Relaxed structures: Fm-3m Rb2O(111) on R-3m BaSiF6(11-20)

3 cells of Rb2O(111) on 2 of BaSiF6(11-20), with [10-1] along [1-10-1]; the film is strained by +0.3% and −2.5% in the plane and +1.8% along its normal. The learned potential PET-MAD placed the film on the substrate, for up to three pairs of terminations. DFT then relaxed up to 6 Å on each side of the interface, with the rest of the substrate held and the rest of the film rigid, and the same atoms of each slab alone.

The interface (12 Ba, 72 F, 15 O, 30 Rb and 12 Si atoms), relaxed in r2SCAN+rVV10:
141
Lattice="4.7223 0 0 2.0742 12.0987 0 0 0 56" pbc="T T F"
F 3.409 0.625 7.612
F 4.707 5.421 7.617
F 2.085 6.674 7.612
F 3.383 11.47 7.617
Si 1.039 6.047 8.744
Si 4.437 12.096 8.744
F 1.574 1.524 8.772
F 1.827 4.521 8.769
F 4.972 7.573 8.772
F 5.226 10.57 8.769
Ba 4.063 3.023 8.893
Ba 2.739 9.073 8.893
F 3.416 0.566 9.978
F 4.716 5.48 9.984
F 2.092 6.616 9.978
F 3.392 11.53 9.984
F 0.616 2.49 11.239
F 2.782 3.558 11.239
F 4.014 8.539 11.239
F 6.18 9.608 11.239
Ba 0.001 -0.001 12.38
F 2.403 1.486 12.425
Si 1.7 3.024 12.435
F 0.998 4.563 12.424
Ba 3.399 6.048 12.38
F 5.801 7.535 12.425
Si 5.098 9.074 12.435
F 4.396 10.612 12.424
F 0.612 2.489 13.614
F 2.786 3.56 13.614
F 4.01 8.538 13.614
F 6.185 9.61 13.614
F 3.448 0.536 14.804
F 4.672 5.514 14.804
F 2.124 6.585 14.804
F 3.348 11.563 14.804
Si 2.361 0 15.992
F 1.655 1.543 15.992
Ba 4.06 3.025 15.992
F 1.743 4.506 15.992
Si 1.037 6.049 15.992
F 5.054 7.592 15.992
Ba 2.736 9.074 15.992
F 5.141 10.556 15.992
F 3.448 0.536 17.179
F 4.672 5.514 17.179
F 2.124 6.585 17.179
F 3.348 11.563 17.179
F 0.612 2.489 18.37
F 2.786 3.56 18.37
F 4.01 8.538 18.37
F 6.185 9.61 18.37
Ba 0 0 19.557
F 2.405 1.482 19.557
Si 1.699 3.025 19.557
F 0.993 4.568 19.557
Ba 3.398 6.049 19.557
F 5.803 7.531 19.557
Si 5.097 9.074 19.557
F 4.391 10.617 19.557
F 0.612 2.489 20.745
F 2.786 3.56 20.745
F 4.01 8.538 20.745
F 6.185 9.61 20.745
F 3.448 0.536 21.935
F 4.672 5.514 21.935
F 2.124 6.585 21.935
F 3.348 11.563 21.935
F 1.772 4.497 23.047
Ba 4.077 2.933 23.142
Si 1.055 6.018 23.081
F 5.151 10.524 23.094
Si 4.446 12.074 23.148
F 1.656 1.521 23.167
F 5.045 7.54 23.164
Ba 2.721 9.123 23.175
F 3.475 0.497 24.301
F 4.736 5.422 24.3
F 2.143 6.552 24.283
F 3.387 11.508 24.316
F 2.47 3.573 25.37
F 4.068 8.438 25.577
F 5.047 2.598 25.79
F 6.162 9.6 25.754
Ba 3.415 5.946 26.448
F 2.274 1.466 26.592
Si 1.642 3.019 26.736
F 5.883 7.403 26.758
Si 5.09 8.929 26.84
F 0.991 4.614 26.954
F 4.254 10.396 26.997
Ba 4.437 0.074 27.331
F 2.968 3.546 27.653
F 4.011 8.155 27.935
F 0.86 2.516 28.134
F 6.069 9.377 28.14
O 4.096 0.177 29.665
Rb 3.776 10.279 29.77
Rb 4.062 3.656 30.085
Rb 1.525 7.072 30.163
Rb 1.709 1.461 30.724
O 1.653 4.455 31.297
O 3.804 8.366 31.599
Rb 6.155 9.661 32.36
Rb 3.921 5.782 32.475
Rb 1.562 4.164 34.125
Rb 3.997 0.453 34.231
Rb 3.792 8.381 34.402
O 1.59 1.648 35.279
O 3.856 5.681 35.279
O 6.121 9.714 35.279
Rb 3.92 2.993 36.263
Rb 1.463 7.025 36.263
Rb 3.729 11.058 36.263
Rb 1.59 1.649 38.234
Rb 3.856 5.682 38.234
Rb 6.121 9.715 38.234
O 3.92 2.993 39.221
O 1.463 7.026 39.221
O 3.728 11.058 39.221
Rb 3.984 0.304 40.206
Rb 1.527 4.337 40.206
Rb 3.792 8.37 40.206
Rb 3.92 2.993 42.176
Rb 1.463 7.026 42.176
Rb 3.728 11.059 42.176
O 3.984 0.304 43.163
O 1.527 4.337 43.163
O 3.792 8.37 43.163
Rb 1.578 1.656 44.166
Rb 3.844 5.689 44.166
Rb 6.109 9.722 44.166
Rb 3.945 0.333 46.156
Rb 1.488 4.365 46.156
Rb 3.753 8.398 46.156
O 1.561 1.665 47.12
O 3.826 5.698 47.12
O 6.092 9.731 47.12
Rb 3.853 3.033 48.311
Rb 1.396 7.066 48.311
Rb 3.662 11.099 48.311

The strained slab of Fm-3m Rb2O(111) alone (15 O and 30 Rb atoms), relaxed in r2SCAN+rVV10:
45
Lattice="4.7223 0 0 2.0742 12.0987 0 0 0 32" pbc="T T F"
Rb 3.912 2.951 7.008
Rb 1.454 6.984 7.007
Rb 3.724 11.027 7.01
O 3.937 0.288 8.124
O 1.477 4.319 8.125
O 3.748 8.351 8.123
Rb 1.548 1.632 9.102
Rb 3.813 5.66 9.097
Rb 6.084 9.69 9.091
Rb 3.907 0.299 11.067
Rb 1.451 4.339 11.072
Rb 3.719 8.369 11.07
O 1.503 1.653 12.061
O 3.769 5.686 12.061
O 6.034 9.719 12.061
Rb 3.833 2.998 13.045
Rb 1.376 7.031 13.045
Rb 3.642 11.063 13.045
Rb 1.503 1.654 15.016
Rb 3.769 5.687 15.016
Rb 6.034 9.72 15.016
O 3.833 2.998 16.003
O 1.376 7.031 16.003
O 3.641 11.064 16.003
Rb 3.897 0.309 16.988
Rb 1.44 4.342 16.988
Rb 3.706 8.375 16.988
Rb 3.833 2.998 18.958
Rb 1.376 7.031 18.958
Rb 3.641 11.064 18.958
O 3.897 0.309 19.945
O 1.44 4.342 19.945
O 3.705 8.375 19.945
Rb 1.491 1.661 20.948
Rb 3.757 5.694 20.948
Rb 6.022 9.727 20.948
Rb 3.858 0.338 22.938
Rb 1.401 4.371 22.938
Rb 3.666 8.404 22.938
O 1.474 1.671 23.902
O 3.739 5.703 23.902
O 6.005 9.736 23.902
Rb 3.766 3.038 25.093
Rb 1.309 7.071 25.093
Rb 3.575 11.104 25.093
